Relaxed structures from a DFT study of the reaction C2H2* → CHC* + H* on Al-terminated θ-CuAl2(001) precovered with 13.7 O per nm²

They can include metastable forms and reference structures, such as a clean host or a free molecule. Learned potentials proposed many of the starting structures, and made any amorphous part.

A slab (Al64Cu24O20), relaxed in rev-vdW-DF2 with the first 48 atoms held:
108
Lattice="12.0884 0 0 0 12.0884 0 0 0 22.5" pbc="T T F"
Al 3.979 0.957 6
Al 10.023 0.957 6
Al 0.957 2.065 6
Al 7.001 2.065 6
Al 5.088 3.979 6
Al 11.132 3.979 6
Al 2.065 5.088 6
Al 8.11 5.088 6
Al 3.979 7.001 6
Al 10.023 7.001 6
Al 0.957 8.11 6
Al 7.001 8.11 6
Al 5.088 10.023 6
Al 11.132 10.023 6
Al 2.065 11.132 6
Al 8.11 11.132 6
Cu 0 0 7.218
Cu 6.044 0 7.218
Cu 3.022 3.022 7.218
Cu 9.066 3.022 7.218
Cu 0 6.044 7.218
Cu 6.044 6.044 7.218
Cu 3.022 9.066 7.218
Cu 9.066 9.066 7.218
Al 2.065 0.957 8.435
Al 8.11 0.957 8.435
Al 5.088 2.065 8.435
Al 11.132 2.065 8.435
Al 0.957 3.979 8.435
Al 7.001 3.979 8.435
Al 3.979 5.088 8.435
Al 10.023 5.088 8.435
Al 2.065 7.001 8.435
Al 8.11 7.001 8.435
Al 5.088 8.11 8.435
Al 11.132 8.11 8.435
Al 0.957 10.023 8.435
Al 7.001 10.023 8.435
Al 3.979 11.132 8.435
Al 10.023 11.132 8.435
Cu 0 0 9.653
Cu 6.044 0 9.653
Cu 3.022 3.022 9.653
Cu 9.066 3.022 9.653
Cu 0 6.044 9.653
Cu 6.044 6.044 9.653
Cu 3.022 9.066 9.653
Cu 9.066 9.066 9.653
Al 2.142 5.154 10.641
Al 6.848 8.264 10.594
Al 6.886 2.219 10.661
Al 9.934 6.828 10.803
Al 2.134 11.143 10.81
Al 9.952 0.842 10.876
Al 3.977 1.099 10.892
Al 4.025 7.15 10.91
Al 5.029 10.231 10.917
Al 1.031 2.093 10.953
Al 10.985 3.874 10.965
Al 4.977 4.176 10.962
Al 8.001 4.868 10.972
Al 8.042 10.925 10.997
Al 10.937 9.948 11.072
Al 1.151 7.938 11.203
Cu 6.184 0.277 11.965
Cu 0.034 5.731 12.029
Cu 6.233 6.336 11.984
Cu 8.773 8.679 12.033
Cu 0.028 12.061 12.001
Cu 8.911 2.744 12.077
Cu 3.187 9.22 12.128
Cu 3.042 3.205 12.171
O 11.898 8.794 12.19
Al 1.829 4.918 13.358
Al 4.666 5.141 13.693
Al 4.74 11.009 13.712
O 5.637 0.492 13.804
Al 1.783 10.409 13.772
O 0.271 11.353 13.829
Al 7.697 3.869 13.895
O 5.781 6.548 13.87
Al 8.794 1.215 14.045
Al 10.665 5.153 13.962
Al 11.631 8.453 14.023
Al 7.943 9.86 13.997
Al 8.831 7.163 14.058
O 5.865 3.853 14.174
O 8.772 5.312 14.241
O 3.049 5.976 14.197
O 6.107 9.915 14.165
O 8.754 11.482 14.227
Al 2.928 7.836 14.267
O 10.661 6.96 14.368
Al 10.644 11.305 14.396
O 1.3 8.713 14.537
O 3.097 11.534 14.461
Al 5.731 2.062 14.677
Al 5.853 8.161 14.674
O 10.537 9.613 14.741
O 10.501 1.022 14.8
O 7.566 2.224 14.897
Al 11.801 2.215 14.898
O 11.297 3.834 14.893
Al 2.863 1.181 14.966
O 7.691 8.211 14.984
O 1.271 1.687 15.287
O 4.235 8.316 15.296
O 4.252 1.962 15.57
